Relaxed crystal structures

Ca3Ho4O9 (C2/m), relaxed in r2SCAN:
{"group": "C2/m", "cell": {"a": 10.994, "b": 3.276, "c": 12.666, "beta": 102.59}, "sites": [["Ca", "4i", 0.4429, 0, 0.2175], ["Ca", "2c", 0, 0, 0.5], ["Ho", "4i", 0.1491, 0, 0.0657], ["Ho", "4i", 0.2319, 0, 0.3717], ["O", "2b", 0, 0.5, 0], ["O", "4i", 0.7914, 0, 0.0982], ["O", "4i", 0.0907, 0, 0.2207], ["O", "4i", 0.8564, 0, 0.3363], ["O", "4i", 0.6343, 0, 0.45]]}

Li3Ti4O9 (C2/m), relaxed in r2SCAN:
{"group": "C2/m", "cell": {"a": 14.788, "b": 2.927, "c": 8.43, "beta": 122.15}, "sites": [["Ti", "4i", 0.9441, 0, 0.1452], ["Ti", "4i", 0.8414, 0, 0.5017], ["Li", "4i", 0.2685, 0, 0.1619], ["Li", "2d", 0, 0.5, 0.5], ["O", "2a", 0, 0, 0], ["O", "4i", 0.5519, 0, 0.328], ["O", "4i", 0.2409, 0, 0.3665], ["O", "4i", 0.346, 0, 0.0265], ["O", "4i", 0.8908, 0, 0.3426]]}

Li3Ti4O9 (Cm), relaxed in r2SCAN:
{"group": "Cm", "cell": {"a": 10.008, "b": 2.94, "c": 11.918, "beta": 112.93}, "sites": [["Ti", "2a", 0, 0, 0], ["Ti", "2a", 0.682, 0, 0.2285], ["Ti", "2a", 0.3781, 0, 0.4469], ["Ti", "2a", 0.032, 0, 0.6898], ["Li", "2a", 0.7001, 0, 0.9143], ["Li", "2a", 0.6903, 0, 0.5548], ["Li", "2a", 0.3398, 0, 0.7779], ["O", "2a", 0.6479, 0, 0.0548], ["O", "2a", 0.0476, 0, 0.1818], ["O", "2a", 0.3291, 0, 0.277], ["O", "2a", 0.7309, 0, 0.4063], ["O", "2a", 0.0246, 0, 0.5135], ["O", "2a", 0.3786, 0, 0.6203], ["O", "2a", 0.3641, 0, 0.9553], ["O", "2a", 0.6744, 0, 0.7282], ["O", "2a", 0.0151, 0, 0.8416]]}

Li3Ti4O9 (C2/m), relaxed in r2SCAN:
{"group": "C2/m", "cell": {"a": 9.75, "b": 3.892, "c": 9.223, "beta": 115.59}, "sites": [["Li", "2a", 0, 0, 0], ["Li", "4i", 0.3423, 0, 0.0961], ["Ti", "4i", 0.6742, 0, 0.2207], ["Ti", "4i", 1.0139, 0, 0.3482], ["O", "2b", 0, 0.5, 0], ["O", "4i", 0.8195, 0, 0.1349], ["O", "4i", 0.1459, 0, 0.2276], ["O", "4i", 0.5247, 0, 0.3174], ["O", "4i", 0.8573, 0, 0.4286]]}

Li3Ti4O9 (Amm2), relaxed in r2SCAN:
{"group": "Amm2", "cell": {"a": 3.848, "b": 3.949, "c": 21.493}, "sites": [["Ti", "2a", 0, 0, 0.086], ["Ti", "2b", 0.5, 0, 0.2099], ["Ti", "2b", 0.5, 0, 0.8035], ["Ti", "2a", 0, 0, 0.9173], ["Li", "2b", 0.5, 0, 0.6008], ["Li", "2a", 0, 0, 0.6892], ["Li", "2b", 0.5, 0, 0.3976], ["O", "2a", 0, 0, 0.0042], ["O", "2b", 0.5, 0, 0.1079], ["O", "2a", 0, 0, 0.5983], ["O", "2a", 0, 0, 0.193], ["O", "2b", 0.5, 0, 0.7091], ["O", "2b", 0.5, 0, 0.3002], ["O", "2a", 0, 0, 0.8165], ["O", "2b", 0.5, 0, 0.899], ["O", "2a", 0, 0, 0.4152]]}

Li3Ti4O9 (C2/m), relaxed in PBEsol:
{"group": "C2/m", "cell": {"a": 9.677, "b": 3.89, "c": 9.158, "beta": 115.24}, "sites": [["Li", "2a", 0, 0, 0], ["Li", "4i", 0.3421, 0, 0.0963], ["Ti", "4i", 0.6742, 0, 0.2213], ["Ti", "4i", 0.0131, 0, 0.3474], ["O", "2b", 0, 0.5, 0], ["O", "4i", 0.8205, 0, 0.1342], ["O", "4i", 0.1467, 0, 0.2274], ["O", "4i", 0.5235, 0, 0.3182], ["O", "4i", 0.8561, 0, 0.4291]]}

Li3Ti4O9 (Amm2), relaxed in PBEsol:
{"group": "Amm2", "cell": {"a": 3.843, "b": 3.94, "c": 21.376}, "sites": [["Ti", "2a", 0, 0, 0.086], ["Ti", "2b", 0.5, 0, 0.209], ["Ti", "2b", 0.5, 0, 0.8027], ["Ti", "2a", 0, 0, 0.9164], ["Li", "2b", 0.5, 0, 0.599], ["Li", "2a", 0, 0, 0.689], ["Li", "2b", 0.5, 0, 0.3971], ["O", "2a", 0, 0, 0.0035], ["O", "2b", 0.5, 0, 0.1074], ["O", "2a", 0, 0, 0.5977], ["O", "2a", 0, 0, 0.1924], ["O", "2b", 0.5, 0, 0.7082], ["O", "2b", 0.5, 0, 0.2996], ["O", "2a", 0, 0, 0.8154], ["O", "2b", 0.5, 0, 0.8983], ["O", "2a", 0, 0, 0.4144]]}

Li3Ru4O9 (C2/m), relaxed in r2SCAN:
{"group": "C2/m", "cell": {"a": 14.573, "b": 3.028, "c": 8.308, "beta": 119.41}, "sites": [["Ru", "4i", 0.9427, 0, 0.1499], ["Ru", "4i", 0.8402, 0, 0.5013], ["Li", "4i", 0.2542, 0, 0.1435], ["Li", "2d", 0, 0.5, 0.5], ["O", "2a", 0, 0, 0], ["O", "4i", 0.561, 0, 0.3371], ["O", "4i", 0.2409, 0, 0.3616], ["O", "4i", 0.3455, 0, 0.0257], ["O", "4i", 0.8968, 0, 0.3355]]}

Na3Ti4O9 (C2/m), relaxed in r2SCAN:
{"group": "C2/m", "cell": {"a": 9.971, "b": 2.993, "c": 12.693, "beta": 113.44}, "sites": [["Ti", "4i", -0.0128, 0, 0.1376], ["Ti", "4i", 0.3134, 0, 0.2658], ["Na", "4i", 0.6487, 0, 0.3912], ["Na", "2c", 0, 0, 0.5], ["O", "2a", 0, 0, 0], ["O", "4i", 0.3595, 0, 0.1177], ["O", "4i", 0.6533, 0, 0.2073], ["O", "4i", 0.9628, 0, 0.3], ["O", "4i", 0.3236, 0, 0.4102]]}

Li3Ti4O9 (P1), no spin, relaxed in r2SCAN:
{"group": "P1", "cell": {"a": 3.847, "b": 3.986, "c": 10.89, "alpha": 100.24, "beta": 89.96, "gamma": 89.99}, "sites": [["Ti", "1a", 0.025, 0.111, 0.172], ["Ti", "1a", 0.5226, 0.2252, 0.4195], ["Ti", "1a", 0.51, 0.8159, 0.6065], ["Ti", "1a", 0.0242, 0.8822, 0.8346], ["Li", "1a", 0.5257, 0.6212, 0.2001], ["Li", "1a", 0.023, 0.7049, 0.3772], ["Li", "1a", 0.5258, 0.3937, 0.7926], ["O", "1a", 1.0245, 1.0232, 0.008], ["O", "1a", 0.5253, 0.1267, 0.2156], ["O", "1a", 0.0255, 0.615, 0.1957], ["O", "1a", 0.0247, 0.2084, 0.3856], ["O", "1a", 0.524, 0.7246, 0.4182], ["O", "1a", 0.5278, 0.313, 0.6003], ["O", "1a", 0.0267, 0.8303, 0.6344], ["O", "1a", 0.5243, 0.9063, 0.7986], ["O", "1a", 0.0248, 0.4366, 0.8308]]}

Li3Ti4O9 (Pm), no spin, relaxed in r2SCAN:
{"group": "Pm", "cell": {"a": 3.923, "b": 3.928, "c": 10.963, "beta": 100.07}, "sites": [["Li", "1a", 0, 0, 0], ["Li", "1a", 0.3694, 0, 0.7431], ["Li", "1b", 0.1044, 0.5, 0.2123], ["Ti", "1a", 0.6012, 0, 0.2067], ["Ti", "1a", 0.7202, 0, 0.5417], ["Ti", "1b", 0.49, 0.5, 0.98], ["Ti", "1b", 0.8813, 0.5, 0.7576], ["O", "1a", 0.0909, 0, 0.1863], ["O", "1a", 0.2913, 0, 0.5625], ["O", "1a", 0.4986, 0, 0.9977], ["O", "1a", 0.6802, 0, 0.3717], ["O", "1a", 0.8758, 0, 0.75], ["O", "1b", 0.3997, 0.5, 0.7958], ["O", "1b", 0.5822, 0.5, 0.1683], ["O", "1b", 0.7961, 0.5, 0.587], ["O", "1b", 0.98, 0.5, 0.9596]]}

Li3Ti4O9 (Cm), relaxed in r2SCAN:
{"group": "Cm", "cell": {"a": 9.959, "b": 3.834, "c": 9.371, "beta": 116.1}, "sites": [["Li", "2a", 0.3423, 0, 0.0961], ["Li", "2a", 0.6651, 0, 0.9193], ["Li", "2a", 0.3109, 0, 0.4716], ["Ti", "2a", 0.6548, 0, 0.2086], ["Ti", "2a", 0.3421, 0, 0.7932], ["Ti", "2a", 0.0006, 0, 0.3519], ["Ti", "2a", 1.0104, 0, 0.6702], ["O", "2a", 0.5046, 0, 0.0074], ["O", "2a", 0.8092, 0, 0.1459], ["O", "2a", 0.1974, 0, 0.8705], ["O", "2a", 0.151, 0, 0.258], ["O", "2a", 0.8664, 0, 0.7664], ["O", "2a", 0.5124, 0, 0.3173], ["O", "2a", 0.4862, 0, 0.6868], ["O", "2a", 0.8601, 0, 0.4434], ["O", "2a", 0.1522, 0, 0.5722]]}

Li3Ti4O9 (Cm), relaxed in r2SCAN:
{"group": "Cm", "cell": {"a": 9.789, "b": 3.86, "c": 9.245, "beta": 114.33}, "sites": [["Li", "2a", 0.97, 0, 0.022], ["Li", "2a", 0.6725, 0, 0.9207], ["Li", "2a", 0.3072, 0, 0.4649], ["Ti", "2a", 0.6659, 0, 0.2113], ["Ti", "2a", 0.3387, 0, 0.7901], ["Ti", "2a", -0.0046, 0, 0.339], ["Ti", "2a", 1.013, 0, 0.6645], ["O", "2a", 0.5122, 0, 0.002], ["O", "2a", 0.8228, 0, 0.1424], ["O", "2a", 0.1876, 0, 0.8617], ["O", "2a", 0.1461, 0, 0.24], ["O", "2a", 0.8662, 0, 0.7818], ["O", "2a", 0.5282, 0, 0.3288], ["O", "2a", 0.4781, 0, 0.6748], ["O", "2a", 0.8544, 0, 0.4352], ["O", "2a", 0.1538, 0, 0.5703]]}
